Relaxed surfaces of Hf3ZrCN3 (Pm-3m)

Miller indices refer to the conventional cell with roughly a = 4.6 Å. A slab's termination, or an adsorbate's site, needn't be the most stable one. Unless it was free, the lattice is the bulk crystal's, which may come from another functional.

A (100) slab (2 C, 6 Hf, 6 N and 2 Zr atoms), relaxed in RPBE with the first 8 atoms held:
16
Lattice="4.6113 0 0 0 4.6113 0 0 0 21.917" pbc="T T F"
N 2.306 0 6.206
N 0 2.306 6.206
Zr 0 0 6.37
Hf 2.306 2.306 6.366
N 0 0 8.556
Hf 2.306 0 8.556
Hf 0 2.306 8.556
C 2.306 2.306 8.556
Zr 0 0 10.783
Hf 2.306 2.306 10.824
N 2.306 0 10.925
N 0 2.306 10.925
N 0 0 13.109
Hf 2.306 0 13.06
Hf 0 2.306 13.06
C 2.306 2.306 13.268

A (100) slab (2 C, 6 Hf, 6 N and 2 Zr atoms), relaxed in RPBE with the first 8 atoms held:
16
Lattice="4.6113 0 0 0 4.6113 0 0 0 21.917" pbc="T T F"
C 2.306 2.306 6.167
N 0 0 6.264
Hf 2.306 0 6.364
Hf 0 2.306 6.364
Zr 0 0 8.556
N 2.306 0 8.556
N 0 2.306 8.556
Hf 2.306 2.306 8.556
Hf 2.306 0 10.806
Hf 0 2.306 10.806
N 0 0 10.896
C 2.306 2.306 10.9
Zr 0 0 13.04
Hf 2.306 2.306 13.049
N 2.306 0 13.198
N 0 2.306 13.198

A (100) slab with CO added as an adsorbate (5 C, 12 Hf, 12 N, 1 O and 4 Zr atoms), relaxed in RPBE with the first 16 atoms held:
34
Lattice="4.6113 4.6113 0 -4.6113 4.6113 0 0 0 21.917" pbc="T T F"
C -2.306 2.306 6.167
C 2.306 2.306 6.167
N 0 0 6.264
N 0 4.611 6.264
Hf 0 2.306 6.364
Hf -2.306 4.611 6.364
Hf 2.306 4.611 6.364
Hf 0 6.917 6.364
Zr 0 0 8.556
Hf -2.306 2.306 8.556
N 0 2.306 8.556
Hf 2.306 2.306 8.556
N -2.306 4.611 8.556
Zr 0 4.611 8.556
N 2.306 4.611 8.556
N 0 6.917 8.556
Hf 0 2.283 10.83
Hf -2.328 4.611 10.831
Hf 2.328 4.611 10.83
Hf 0 6.939 10.831
N 0 0 10.872
C -2.306 2.306 10.913
C 2.306 2.306 10.913
N 0 4.612 10.895
Zr 0 4.611 13.037
Hf -2.305 2.305 13.07
Hf 2.305 2.306 13.07
Zr 0 0 13.207
N 0 2.34 13.168
N -2.271 4.612 13.169
N 2.271 4.611 13.168
N 0 6.882 13.169
C -4.6 4.602 15.525
O -4.588 4.592 16.689

A (100) slab with CO added as an adsorbate (5 C, 12 Hf, 12 N, 1 O and 4 Zr atoms), relaxed in RPBE with the first 16 atoms held:
34
Lattice="4.6113 4.6113 0 -4.6113 4.6113 0 0 0 21.917" pbc="T T F"
C -2.306 2.306 6.167
C 2.306 2.306 6.167
N 0 0 6.264
N 0 4.611 6.264
Hf 0 2.306 6.364
Hf -2.306 4.611 6.364
Hf 2.306 4.611 6.364
Hf 0 6.917 6.364
Zr 0 0 8.556
Hf -2.306 2.306 8.556
N 0 2.306 8.556
Hf 2.306 2.306 8.556
N -2.306 4.611 8.556
Zr 0 4.611 8.556
N 2.306 4.611 8.556
N 0 6.917 8.556
Hf -0.021 2.306 10.836
Hf -2.305 4.59 10.835
Hf 2.306 4.633 10.836
Hf 0.021 6.917 10.835
N 0 0 10.913
C -2.305 2.306 10.86
C 2.306 2.306 10.877
N 0 4.612 10.913
Hf 2.306 2.306 13.036
Zr 0 0.001 13.07
Zr 0.001 4.612 13.069
Hf -2.305 2.306 13.16
N 0.038 2.306 13.167
N -2.305 4.648 13.167
N 2.306 4.575 13.167
N -0.036 6.918 13.167
C -2.285 2.298 15.47
O -2.268 2.289 16.634
